Relaxed point defects in ScVO4 (I41/a)

Each is one defect in a periodic cell, named by the atoms that it adds and removes. Nearby atoms may have rearranged, and its site needn't be the most stable one. Unless it was free, the lattice is the bulk crystal's, which may come from another functional.

One interstitial O atom (O65Sc16V16, charge +2), loosely relaxed in r2SCAN:
97
Lattice="-9.7023 0 0 0 -9.7023 0 -4.8512 -4.8512 10.6206" pbc="T T T"
O -8.417 -0.297 0.3
O -6.019 -6.881 0.433
O -1.221 -6.752 0.355
O -5.947 -2.008 0.439
O -3.615 -0.428 0.429
O -8.575 -5.256 0.464
O -3.735 -5.292 0.461
O -1.138 -1.917 0.58
Sc -9.667 -8.223 1.054
V -7.269 -1.218 1.245
Sc -4.854 -8.509 1.327
V -7.291 -6.082 1.301
V -2.475 -6.062 1.345
Sc -9.688 -3.656 1.336
Sc -4.9 -3.685 1.3
V -2.501 -1.284 1.387
O -6.567 -9.69 2.239
O -8.049 -7.376 2.186
O -3.196 -7.396 2.201
O -6.499 -4.841 2.204
O -1.658 -4.804 2.204
O -3.25 -2.585 2.183
O -8.098 -2.412 2.178
O -9.726 -9.947 2.343
O -1.539 -9.605 2.309
O -3.938 -9.756 3.003
O -5.617 -7.409 3.115
O -10.475 -7.267 3.059
O -4.081 -4.878 3.071
O -8.903 -4.788 3.117
O -5.632 -2.531 3.094
O -10.58 -2.583 3.184
O -9.175 -9.659 3.582
V -4.841 -10.949 3.948
Sc -7.239 -8.482 4.028
Sc -2.409 -8.437 4.048
V -9.684 -6.06 3.999
V -4.857 -6.12 3.994
Sc -2.522 -3.762 3.985
Sc -7.226 -3.672 3.962
V -9.965 -11.306 4.411
O -3.602 -11.736 4.848
O -6.088 -10.138 4.836
O -8.391 -11.776 4.914
O -11.154 -10.139 4.944
O -8.408 -6.863 4.861
O -3.541 -6.834 4.871
O -6.099 -5.292 4.854
O -10.932 -5.221 4.898
O -10.916 -7.682 5.748
O -6.087 -7.687 5.748
O -6.107 -2.867 5.737
O -10.836 -2.72 5.726
O -8.407 -9.307 5.799
O -3.636 -9.252 5.753
O -8.371 -4.461 5.78
O -3.551 -4.419 5.759
Sc -12.098 -6.049 6.633
V -4.832 -3.61 6.629
Sc -12.178 -10.867 6.686
Sc -7.233 -10.921 6.654
V -9.675 -8.496 6.661
V -4.838 -8.447 6.678
Sc -7.229 -6.077 6.66
V -9.61 -3.686 6.666
O -8.878 -12.103 7.54
O -4.087 -12.005 7.484
O -10.485 -9.754 7.533
O -5.675 -9.705 7.54
O -4.024 -7.166 7.522
O -10.457 -4.9 7.516
O -5.61 -4.879 7.514
O -8.859 -7.248 7.551
O -11.33 -12.097 8.395
O -6.478 -12.059 8.384
O -8.067 -9.785 8.438
O -12.938 -9.691 8.397
O -11.306 -7.201 8.408
O -6.439 -7.163 8.423
O -8.055 -4.893 8.398
O -12.871 -4.832 8.369
Sc -4.876 -10.829 9.244
V -7.267 -8.468 9.243
V -12.084 -13.34 9.323
V -7.269 -13.318 9.275
Sc -9.7 -10.921 9.295
V -12.118 -8.447 9.294
Sc -9.659 -6.079 9.287
Sc -4.811 -6.005 9.272
O -13.384 -12.419 10.093
O -10.778 -14.138 10.161
O -5.978 -14.085 10.154
O -8.539 -12.561 10.174
O -10.883 -9.287 10.175
O -6.002 -9.169 10.176
O -8.485 -7.692 10.191
O -13.365 -7.643 10.194

One interstitial O atom (O65Sc16V16, charge +1, atomic moments summing to 0.9 μB), loosely relaxed in r2SCAN:
97
Lattice="-9.7023 0 0 0 -9.7023 0 -4.8512 -4.8512 10.6206" pbc="T T T"
O -1.131 -6.846 0.432
O -8.536 -5.27 0.446
O -3.668 -5.286 0.431
O -1.201 -2.024 0.442
O -3.697 -0.434 0.424
O -5.991 -6.801 0.456
O -8.697 -0.389 0.476
O -5.862 -1.933 1.13
Sc -4.82 -8.48 1.31
Sc -9.745 -8.447 1.319
V -2.408 -6.096 1.32
V -7.273 -6.047 1.345
Sc -9.722 -3.679 1.304
V -2.455 -1.232 1.335
Sc -4.751 -3.785 1.419
V -7.551 -1.005 1.594
O -1.59 -9.704 2.217
O -6.487 -9.485 2.212
O -3.173 -7.384 2.186
O -8.063 -7.315 2.216
O -6.475 -4.78 2.235
O -1.62 -4.843 2.206
O -8.096 -2.509 2.237
O -3.196 -2.531 2.223
O -8.753 -9.784 2.989
O -4.044 -9.72 3.083
O -10.466 -7.394 3.094
O -5.6 -7.297 3.114
O -4.009 -4.869 3.118
O -8.907 -4.813 3.088
O -10.483 -2.552 3.118
O -5.585 -2.538 3.29
V -9.682 -10.985 3.954
Sc -7.232 -8.452 4.006
Sc -2.402 -8.538 3.962
V -9.682 -6.091 3.958
V -4.824 -6.087 4.049
Sc -7.263 -3.668 4.018
Sc -2.405 -3.681 4.018
V -4.8 -10.933 4.075
O -10.893 -10.155 4.83
O -8.397 -6.83 4.845
O -10.952 -5.316 4.844
O -8.412 -11.705 4.865
O -3.506 -11.742 4.921
O -6.09 -10.096 4.891
O -3.546 -6.915 4.878
O -6.088 -5.246 4.9
O -8.424 -9.257 5.732
O -3.537 -9.33 5.735
O -10.923 -7.743 5.712
O -6.09 -7.671 5.745
O -8.425 -4.418 5.749
O -3.565 -4.477 5.763
O -10.912 -2.868 5.756
O -6.101 -2.823 5.824
Sc -12.088 -10.946 6.647
V -9.683 -8.489 6.643
V -4.815 -8.506 6.592
Sc -12.103 -6.1 6.62
Sc -7.244 -6.049 6.626
V -4.823 -3.647 6.646
Sc -7.252 -10.876 6.65
V -9.659 -3.626 6.665
O -8.866 -12.044 7.528
O -10.459 -9.785 7.503
O -5.594 -9.738 7.516
O -4.052 -7.264 7.511
O -8.872 -7.184 7.476
O -10.491 -4.916 7.493
O -5.609 -4.901 7.544
O -4.003 -12.132 7.563
O -11.289 -7.297 8.281
O -11.286 -12.077 8.393
O -6.454 -12.014 8.428
O -12.869 -9.807 8.417
O -8.055 -9.703 8.404
O -6.503 -7.198 8.432
O -8.057 -4.851 8.351
O -12.877 -4.968 8.461
Sc -9.613 -6.02 9.133
V -12.121 -8.483 9.245
V -12.126 -13.329 9.26
V -7.266 -13.29 9.264
Sc -9.694 -10.883 9.28
Sc -4.82 -10.894 9.289
V -7.29 -8.453 9.327
Sc -4.875 -6.059 9.288
O -10.806 -14.06 10.145
O -13.408 -7.707 10.125
O -6.047 -14.108 10.162
O -13.361 -12.548 10.174
O -8.529 -12.526 10.166
O -6.011 -9.278 10.175
O -10.856 -9.165 10.207
O -8.606 -7.686 10.174
O -11.319 -6.484 10.594

One interstitial O atom (O129Sc32V32, charge -2), relaxed in r2SCAN:
193
Lattice="9.7023 9.7023 0 -9.7023 9.7023 0 0 9.7023 10.6206" pbc="T T T"
O -1.164 7.712 0.448
O 3.647 7.722 0.445
O -8.565 9.317 0.434
O 5.972 9.349 0.443
O -6.173 12.471 0.397
O -1.146 17.462 0.438
O -1.189 2.855 0.456
O -3.709 4.448 0.467
O 1.126 4.431 0.456
O -5.976 7.704 0.464
O -3.714 9.281 0.461
O 1.124 9.284 0.469
O 3.663 12.577 0.467
O -1.258 12.708 0.482
O 1.204 14.115 0.481
O -4.07 13.855 0.564
O -2.291 15.286 0.786
Sc -0.012 1.219 1.319
V 2.39 3.644 1.346
Sc -4.86 6.082 1.333
Sc -0.004 6.077 1.332
V -2.445 8.487 1.325
V 2.406 8.495 1.342
V 7.26 8.557 1.302
Sc -4.859 10.937 1.341
Sc 4.815 10.939 1.34
V 7.26 13.358 1.341
Sc -0.215 15.646 1.282
Sc -4.697 15.753 1.263
V 2.398 18.174 1.3
Sc -0.045 10.937 1.35
V 2.422 13.349 1.4
V -2.507 13.476 1.399
O -1.633 4.918 2.211
O -3.214 7.214 2.213
O 1.633 7.202 2.215
O -6.522 9.747 2.196
O -1.656 9.74 2.216
O 3.207 9.769 2.214
O 1.605 12.037 2.212
O -8.118 12.072 2.225
O 6.453 12.103 2.225
O -6.438 14.577 2.198
O 3.259 14.637 2.233
O 1.619 16.948 2.21
O -1.658 19.506 2.206
O -3.232 12.059 2.252
O -3.233 17.108 2.292
O -1.47 14.304 2.636
O 0.815 4.9 3.076
O -0.789 7.211 3.118
O 4.066 7.226 3.095
O -4.088 9.737 3.101
O 0.788 9.717 3.099
O 5.609 9.829 3.141
O -5.676 12.05 3.082
O 4.017 12.105 3.103
O 8.886 12.078 3.102
O 0.871 14.587 3.125
O 5.66 14.629 3.134
O -3.972 14.652 3.067
O -0.804 16.892 3.103
O 4.064 16.928 3.115
O 0.755 19.458 3.106
O -0.756 11.927 3.195
Sc 2.457 6.065 3.947
V -4.822 13.343 3.887
V 0.009 3.638 3.956
Sc -2.422 6.071 3.994
V -0.005 8.479 4.007
V 4.858 8.496 3.97
Sc -2.459 10.909 3.972
Sc 2.39 10.924 3.989
Sc 7.262 10.927 3.986
V -0.062 13.346 3.952
V 4.845 13.356 3.982
Sc -2.378 15.743 4.045
Sc 2.417 15.771 3.971
V -0.02 18.174 3.972
V 4.838 18.186 4.006
Sc 2.406 20.603 3.963
O -3.613 12.577 4.847
O 1.247 12.573 4.848
O -6.05 14.12 4.813
O 8.447 14.137 4.825
O 1.269 7.683 4.883
O -1.278 9.271 4.874
O 3.577 9.268 4.861
O 6.102 12.561 4.87
O 3.606 14.147 4.894
O -3.6 17.413 4.891
O 1.253 17.402 4.86
O 6.116 17.389 4.873
O -1.284 18.981 4.855
O 3.559 18.984 4.866
O 1.265 22.251 4.856
O -1.168 14.125 5.044
O 1.25 10.121 5.746
O -8.381 14.974 5.723
O -6.112 16.543 5.745
O -1.262 6.859 5.767
O -3.616 10.118 5.752
O -6.147 11.696 5.765
O -1.334 11.673 5.798
O 3.57 11.705 5.754
O -3.542 14.985 5.775
O 1.304 14.999 5.805
O 6.158 14.978 5.817
O -1.262 16.575 5.775
O 3.566 16.565 5.751
O -3.58 19.849 5.776
O 1.249 19.819 5.752
O -1.277 21.416 5.759
Sc 2.422 8.485 6.634
V -0.026 10.91 6.631
V 4.843 10.929 6.642
Sc -7.267 13.34 6.621
Sc 2.412 13.337 6.632
V -9.677 15.748 6.597
V -4.838 15.771 6.626
V 4.844 15.779 6.631
Sc -2.434 18.198 6.643
Sc 2.413 18.187 6.642
V -0.01 20.613 6.632
V 4.829 20.614 6.639
Sc -2.431 13.337 6.68
V 0 15.752 6.653
Sc 7.268 18.174 6.678
Sc -2.426 23.04 6.651
O -0.756 24.135 7.38
O -0.793 9.636 7.529
O -4.081 12.187 7.511
O 0.753 12.194 7.49
O -5.631 14.491 7.486
O 4.094 14.513 7.546
O -8.932 17.005 7.542
O -4.052 17.029 7.524
O 0.774 17.035 7.525
O 5.597 17.065 7.488
O -5.633 19.349 7.505
O -0.797 19.353 7.525
O 4.029 19.357 7.521
O -4.069 21.906 7.527
O 0.811 21.871 7.497
O -0.81 14.531 7.585
O 1.637 9.652 8.403
O -1.656 12.196 8.432
O 3.184 12.161 8.399
O -3.232 14.497 8.435
O 1.626 14.485 8.411
O -6.467 17.049 8.378
O 3.192 17.044 8.409
O -1.638 17.053 8.429
O -3.211 19.327 8.412
O 1.617 19.347 8.422
O 6.453 19.381 8.402
O -1.632 21.88 8.403
O 3.199 21.903 8.428
O 1.66 24.206 8.397
O 7.985 17.078 8.491
O 6.587 14.5 8.611
Sc 0.03 23.044 9.243
V 2.399 10.913 9.315
Sc -0.016 13.345 9.305
V -7.26 15.786 9.276
V -2.424 15.774 9.295
V 2.396 15.775 9.284
Sc -4.859 18.195 9.298
Sc -0.011 18.209 9.313
Sc 4.826 18.194 9.304
Sc 9.677 18.17 9.296
V -2.445 20.622 9.28
V 2.393 20.632 9.298
V 7.236 20.633 9.304
Sc -4.882 23.04 9.33
Sc 4.827 23.057 9.301
V -2.348 25.463 9.503
O -0.707 24.804 9.835
O 1.078 11.7 10.139
O 5.882 16.618 10.14
O -3.745 21.349 10.132
O 3.72 24.703 10.15
O -1.176 14.982 10.197
O 3.631 14.986 10.174
O -3.68 16.57 10.18
O 1.122 16.561 10.17
O -6.022 19.801 10.158
O 8.498 19.839 10.174
O -1.182 19.873 10.205
O 3.655 19.857 10.186
O 1.11 21.397 10.176
O 5.971 21.445 10.176
O 1.271 26.323 10.207

One interstitial O atom (O129Sc32V32, charge -1, atomic moments summing to 0.9 μB), relaxed in r2SCAN:
193
Lattice="9.7023 9.7023 0 -9.7023 9.7023 0 0 9.7023 10.6206" pbc="T T T"
O -1.172 2.847 0.45
O -1.166 7.7 0.441
O 3.644 7.712 0.448
O -8.54 9.309 0.438
O -3.697 9.287 0.447
O -6.104 12.505 0.424
O -1.113 17.485 0.427
O -3.703 4.428 0.457
O 1.13 4.422 0.452
O -5.965 7.712 0.465
O 1.129 9.278 0.46
O 6.001 9.291 0.451
O -1.189 12.639 0.457
O 3.692 12.55 0.453
O 1.2 14.11 0.461
O -1.972 15.19 0.536
O -3.972 13.973 0.604
V 2.394 3.634 1.339
Sc -0.01 6.063 1.33
Sc 4.839 6.071 1.317
V -7.279 8.482 1.305
V -2.44 8.478 1.322
V 2.397 8.498 1.346
V 7.275 8.491 1.318
Sc -4.851 10.925 1.336
Sc -0.035 10.93 1.341
Sc 4.841 10.913 1.334
Sc 9.692 10.907 1.321
V 7.265 13.335 1.332
Sc -0.024 15.73 1.276
Sc 4.851 15.768 1.332
V 2.437 13.329 1.361
V -2.471 13.395 1.373
O -1.643 4.903 2.203
O -3.22 7.209 2.21
O 1.623 7.209 2.218
O -1.641 9.726 2.21
O -6.502 9.754 2.201
O 3.206 9.767 2.211
O -3.193 12.009 2.203
O -8.099 12.062 2.218
O 1.618 12.05 2.208
O 6.469 12.07 2.216
O -6.497 14.6 2.206
O 3.237 14.611 2.22
O -3.196 16.924 2.208
O 1.63 16.938 2.205
O -1.648 19.46 2.211
O -1.603 14.301 2.6
O 0.789 4.894 3.087
O -0.795 7.203 3.109
O 4.056 7.231 3.101
O -4.08 9.731 3.101
O 0.794 9.722 3.099
O 5.629 9.757 3.111
O -5.651 12.076 3.085
O 4.042 12.08 3.105
O 8.893 12.059 3.093
O -4.08 14.641 3.134
O 0.813 14.609 3.099
O 5.648 14.608 3.119
O -0.798 16.878 3.084
O 4.057 16.912 3.108
O 0.772 19.447 3.098
O -0.754 11.942 3.181
V -0.002 3.622 3.961
Sc 2.427 6.058 3.975
V -0.007 8.475 3.991
V 4.841 8.49 3.995
Sc -2.444 10.894 3.974
Sc 2.397 10.927 3.987
Sc 7.27 10.906 3.978
V -4.85 13.34 3.974
V -0.052 13.341 3.953
V 4.848 13.34 3.986
Sc -2.414 15.736 4.03
Sc 2.415 15.758 3.976
Sc 7.275 15.762 3.987
V -0.017 18.164 3.957
V 4.837 18.176 3.993
Sc 2.417 20.605 3.967
O 1.252 12.583 4.84
O 8.429 14.12 4.824
O -1.276 18.966 4.848
O 1.258 7.685 4.884
O -1.277 9.264 4.864
O 3.567 9.282 4.867
O 6.112 12.543 4.865
O -3.582 12.555 4.852
O -6.114 14.124 4.865
O 3.595 14.136 4.881
O -3.594 17.396 4.872
O 1.251 17.393 4.851
O 6.11 17.383 4.869
O 3.565 18.974 4.862
O 1.26 22.24 4.855
O -1.183 14.12 5.013
O 1.256 10.129 5.747
O -6.124 11.696 5.748
O -8.402 14.969 5.726
O 1.262 19.813 5.748
O -1.27 21.399 5.744
O -1.271 6.852 5.759
O -3.603 10.111 5.756
O -1.309 11.672 5.789
O 3.575 11.709 5.759
O -3.567 14.968 5.776
O 1.3 14.994 5.79
O 6.14 14.966 5.793
O -6.114 16.557 5.751
O -1.273 16.56 5.764
O 3.568 16.556 5.754
O -3.587 19.828 5.759
V 0.016 6.049 6.597
Sc 2.418 8.488 6.64
V -0.014 10.91 6.639
V 4.848 10.923 6.638
Sc -7.268 13.337 6.621
Sc 2.42 13.341 6.637
V -4.847 15.768 6.634
V -0.003 15.751 6.641
V 4.845 15.768 6.631
Sc -2.429 18.188 6.633
Sc 2.414 18.18 6.636
V -0.004 20.603 6.622
V 4.84 20.608 6.639
Sc -2.424 23.03 6.632
Sc -2.424 13.33 6.667
Sc 7.268 18.18 6.653
O -0.756 24.132 7.378
O -0.791 9.633 7.521
O -4.071 12.177 7.517
O 0.774 12.191 7.502
O -5.634 14.496 7.51
O 4.091 14.503 7.541
O -8.922 16.998 7.545
O -4.052 17.03 7.517
O 0.777 17.029 7.518
O 5.615 17.039 7.505
O -0.789 19.34 7.509
O 4.04 19.347 7.518
O -5.638 19.353 7.511
O -4.064 21.895 7.521
O 0.815 21.858 7.497
O -0.799 14.52 7.566
O 1.638 9.649 8.403
O -1.645 12.192 8.418
O 3.204 12.179 8.41
O -3.224 14.494 8.428
O 1.631 14.488 8.411
O -6.462 17.042 8.389
O -1.64 17.044 8.42
O 3.199 17.037 8.408
O -3.211 19.343 8.409
O 1.628 19.337 8.418
O 6.466 19.359 8.408
O -1.626 21.868 8.387
O 3.215 21.885 8.417
O 1.661 24.191 8.399
O 8.004 17.084 8.451
O 6.569 14.488 8.558
Sc 0.054 22.977 9.235
Sc 0 8.481 9.285
V 2.417 10.917 9.301
Sc -0.01 13.34 9.298
V -7.249 15.769 9.273
V -2.423 15.768 9.294
V 2.397 15.774 9.285
Sc -4.848 18.195 9.294
Sc -0.012 18.197 9.299
Sc 4.837 18.181 9.299
V -2.438 20.625 9.284
V 2.425 20.609 9.289
V 7.26 20.621 9.291
Sc 4.847 23.042 9.298
Sc -4.872 23.051 9.337
V -2.392 25.491 9.409
O -0.673 24.825 9.736
O -3.718 21.396 10.149
O 1.122 11.702 10.154
O -1.169 14.975 10.188
O 3.641 14.981 10.176
O -3.685 16.561 10.178
O 1.127 16.556 10.171
O 5.907 16.564 10.172
O -6.01 19.816 10.16
O 3.687 19.83 10.177
O 8.536 19.848 10.157
O -1.17 19.855 10.181
O 1.155 21.382 10.179
O 5.997 21.414 10.179
O 3.718 24.689 10.161
O 1.285 26.314 10.219

One interstitial O atom (O65Sc16V16, charge +2), loosely relaxed in HSE06:
97
Lattice="-9.7023 0 0 0 -9.7023 0 -4.8512 -4.8512 10.6206" pbc="T T T"
O -8.402 -0.327 0.289
O -6.005 -6.861 0.447
O -1.208 -6.735 0.362
O -5.955 -1.992 0.449
O -8.568 -5.272 0.472
O -3.728 -5.302 0.469
O -3.615 -0.452 0.456
O -1.173 -1.911 0.597
Sc -9.639 -8.197 1.017
Sc -4.85 -8.5 1.334
V -7.278 -6.075 1.299
V -2.467 -6.059 1.338
Sc -9.684 -3.659 1.329
Sc -4.906 -3.682 1.295
V -7.27 -1.212 1.252
V -2.507 -1.286 1.413
O -6.578 -9.679 2.228
O -8.031 -7.361 2.17
O -3.177 -7.381 2.194
O -6.514 -4.832 2.2
O -1.674 -4.802 2.197
O -3.253 -2.593 2.176
O -8.094 -2.412 2.153
O -9.799 -9.884 2.291
O -1.522 -9.624 2.343
O -3.94 -9.759 3.015
O -5.609 -7.41 3.127
O -10.459 -7.254 3.074
O -4.103 -4.876 3.084
O -8.921 -4.772 3.128
O -5.634 -2.518 3.098
O -10.573 -2.543 3.204
O -9.211 -9.723 3.53
V -4.841 -10.948 3.947
Sc -7.259 -8.495 4.024
V -9.685 -6.053 3.997
V -4.863 -6.122 3.991
Sc -2.535 -3.774 3.981
Sc -7.222 -3.672 3.963
Sc -2.41 -8.438 4.072
V -9.971 -11.321 4.454
O -3.611 -11.728 4.833
O -6.083 -10.151 4.826
O -8.416 -6.856 4.843
O -6.102 -5.312 4.846
O -8.396 -11.772 4.919
O -3.555 -6.826 4.864
O -10.942 -5.236 4.887
O -11.148 -10.145 4.977
O -6.104 -2.883 5.747
O -8.416 -9.302 5.793
O -3.642 -9.237 5.762
O -10.929 -7.695 5.765
O -6.105 -7.708 5.759
O -8.373 -4.456 5.799
O -3.556 -4.407 5.76
O -10.833 -2.739 5.751
Sc -12.101 -6.047 6.626
V -4.829 -3.609 6.628
Sc -12.176 -10.858 6.698
Sc -7.22 -10.917 6.662
V -9.676 -8.5 6.652
V -4.846 -8.443 6.669
Sc -7.228 -6.079 6.665
V -9.598 -3.686 6.681
O -8.877 -12.108 7.545
O -4.095 -12.01 7.47
O -10.459 -9.744 7.538
O -5.65 -9.707 7.529
O -8.88 -7.25 7.525
O -4.045 -7.168 7.506
O -10.435 -4.899 7.511
O -5.593 -4.876 7.508
O -11.326 -12.096 8.403
O -6.48 -12.062 8.394
O -8.038 -9.782 8.441
O -12.913 -9.699 8.405
O -11.328 -7.199 8.424
O -6.456 -7.168 8.43
O -8.037 -4.895 8.418
O -12.847 -4.834 8.363
Sc -4.868 -10.825 9.236
V -12.067 -13.345 9.303
V -7.261 -13.319 9.275
Sc -9.684 -10.916 9.3
V -7.266 -8.467 9.251
V -12.118 -8.449 9.296
Sc -9.666 -6.086 9.29
Sc -4.806 -6.003 9.258
O -10.771 -14.117 10.15
O -13.364 -12.434 10.064
O -5.975 -14.074 10.152
O -8.517 -12.575 10.175
O -10.886 -9.274 10.172
O -6.004 -9.16 10.171
O -13.381 -7.674 10.171
O -8.505 -7.716 10.163

One interstitial O atom (O65Sc16V16, charge +1, atomic moments summing to 0.9 μB), loosely relaxed in HSE06:
97
Lattice="-9.7023 0 0 0 -9.7023 0 -4.8512 -4.8512 10.6206" pbc="T T T"
O -6.461 -1.625 0.013
O -1.128 -6.832 0.444
O -3.667 -5.306 0.441
O -3.697 -0.449 0.44
O -5.99 -6.778 0.467
O -8.539 -5.277 0.454
O -1.198 -2.009 0.454
O -8.709 -0.392 0.503
O -5.879 -1.945 1.145
Sc -4.823 -8.476 1.299
Sc -9.746 -8.434 1.32
V -2.403 -6.096 1.321
V -7.271 -6.039 1.339
Sc -9.725 -3.685 1.294
V -2.452 -1.233 1.335
Sc -4.734 -3.8 1.418
V -7.579 -0.993 1.62
O -1.61 -9.697 2.207
O -6.502 -9.485 2.209
O -3.163 -7.379 2.177
O -8.044 -7.3 2.209
O -6.483 -4.775 2.225
O -1.636 -4.84 2.196
O -8.094 -2.5 2.23
O -3.186 -2.528 2.211
O -8.756 -9.794 2.998
O -4.063 -9.719 3.101
O -10.449 -7.39 3.108
O -5.582 -7.294 3.13
O -4.023 -4.86 3.129
O -8.921 -4.813 3.096
O -10.472 -2.555 3.134
O -5.577 -2.537 3.308
V -9.685 -10.995 3.96
Sc -2.407 -8.534 3.963
Sc -7.228 -8.447 4.013
V -9.68 -6.086 3.96
V -4.822 -6.083 4.047
Sc -7.258 -3.674 4.019
Sc -2.41 -3.674 4.024
V -4.806 -10.934 4.075
O -10.89 -10.169 4.816
O -8.398 -6.815 4.837
O -10.951 -5.328 4.835
O -8.418 -11.704 4.857
O -3.51 -11.723 4.914
O -6.094 -10.113 4.887
O -3.547 -6.894 4.87
O -6.088 -5.265 4.892
O -3.542 -9.309 5.745
O -8.424 -9.248 5.743
O -10.922 -7.758 5.724
O -6.092 -7.689 5.752
O -3.559 -4.462 5.77
O -8.418 -4.406 5.757
O -10.911 -2.881 5.765
O -6.099 -2.849 5.834
Sc -7.248 -10.888 6.65
V -9.681 -8.492 6.639
V -4.819 -8.508 6.596
Sc -12.102 -6.098 6.624
Sc -7.237 -6.054 6.625
V -4.82 -3.654 6.646
Sc -12.095 -10.946 6.651
V -9.656 -3.628 6.654
O -8.877 -12.053 7.512
O -4.028 -12.129 7.541
O -10.448 -9.782 7.492
O -5.586 -9.742 7.502
O -4.068 -7.263 7.494
O -8.882 -7.185 7.463
O -10.471 -4.913 7.482
O -5.592 -4.908 7.532
O -11.312 -7.287 8.294
O -11.303 -12.069 8.392
O -6.469 -12.022 8.439
O -12.867 -9.811 8.42
O -8.041 -9.711 8.41
O -6.509 -7.2 8.442
O -8.04 -4.858 8.358
O -12.864 -4.957 8.473
Sc -9.605 -6.016 9.114
V -12.127 -8.488 9.234
V -12.109 -13.328 9.266
V -7.263 -13.297 9.266
Sc -9.697 -10.889 9.269
Sc -4.82 -10.9 9.285
V -7.287 -8.458 9.316
Sc -4.867 -6.062 9.284
O -10.804 -14.037 10.135
O -13.396 -7.715 10.108
O -6.044 -14.093 10.153
O -13.352 -12.559 10.162
O -8.526 -12.543 10.151
O -6.012 -9.265 10.164
O -10.867 -9.153 10.191
O -8.594 -7.701 10.155

One interstitial O atom (O65Sc16V16), loosely relaxed in HSE06:
97
Lattice="-9.7023 0 0 0 -9.7023 0 -4.8512 -4.8512 10.6206" pbc="T T T"
O -3.658 -5.316 0.447
O -3.664 -0.433 0.433
O -5.975 -6.788 0.489
O -1.109 -6.844 0.463
O -8.53 -5.266 0.466
O -1.198 -1.994 0.461
O -8.63 -0.424 0.454
O -5.742 -1.986 1.06
Sc -9.698 -8.486 1.325
Sc -4.825 -8.492 1.314
V -2.389 -6.098 1.324
V -7.262 -6.041 1.342
Sc -9.722 -3.652 1.293
V -2.445 -1.224 1.348
Sc -4.753 -3.792 1.409
V -7.382 -1.111 1.434
O -1.621 -9.673 2.207
O -6.515 -9.538 2.203
O -3.166 -7.369 2.184
O -8.036 -7.303 2.209
O -6.486 -4.789 2.246
O -1.636 -4.829 2.199
O -8.053 -2.484 2.179
O -3.186 -2.519 2.221
O -8.834 -9.727 3.041
O -4.064 -9.705 3.101
O -10.45 -7.364 3.102
O -5.592 -7.311 3.138
O -8.923 -4.794 3.11
O -4.033 -4.848 3.14
O -10.453 -2.522 3.121
O -5.589 -2.517 3.309
V -9.672 -10.948 3.96
Sc -7.257 -8.471 4
Sc -2.401 -8.528 3.962
V -9.687 -6.073 3.964
V -4.838 -6.079 4.04
Sc -7.268 -3.653 4.021
Sc -2.4 -3.653 4.013
V -4.81 -10.924 4.074
O -10.915 -10.164 4.826
O -8.409 -6.812 4.84
O -10.961 -5.314 4.842
O -8.403 -11.686 4.851
O -3.514 -11.711 4.913
O -6.087 -10.103 4.9
O -3.558 -6.882 4.863
O -6.099 -5.262 4.895
O -10.922 -7.748 5.709
O -3.546 -9.291 5.758
O -8.426 -9.239 5.756
O -6.118 -7.688 5.753
O -8.429 -4.405 5.77
O -3.57 -4.444 5.774
O -10.916 -2.882 5.781
O -6.105 -2.842 5.837
V -9.696 -8.489 6.641
V -4.834 -8.493 6.596
Sc -12.115 -6.09 6.616
Sc -7.256 -6.057 6.642
Sc -12.097 -10.926 6.663
Sc -7.255 -10.885 6.657
V -9.667 -3.635 6.672
V -4.825 -3.64 6.656
O -8.879 -12.06 7.518
O -4.036 -12.104 7.544
O -10.438 -9.8 7.476
O -5.588 -9.726 7.521
O -8.908 -7.19 7.485
O -4.098 -7.224 7.463
O -10.478 -4.925 7.506
O -5.608 -4.891 7.537
O -11.357 -7.346 8.238
O -11.305 -12.069 8.404
O -6.471 -12.022 8.449
O -12.845 -9.787 8.447
O -8.047 -9.723 8.407
O -6.51 -7.199 8.438
O -8.053 -4.865 8.385
O -12.86 -4.946 8.455
Sc -9.664 -6.028 9.183
V -12.102 -13.332 9.279
V -7.258 -13.308 9.278
Sc -9.699 -10.887 9.285
Sc -4.811 -10.887 9.298
V -12.133 -8.459 9.297
V -7.284 -8.466 9.304
Sc -4.858 -6.052 9.292
O -13.522 -7.757 10.062
O -8.573 -7.711 10.149
O -6.019 -14.09 10.158
O -10.804 -14.018 10.158
O -13.343 -12.549 10.17
O -8.515 -12.544 10.161
O -6.035 -9.278 10.179
O -10.848 -9.21 10.189
O -11.338 -6.681 10.499
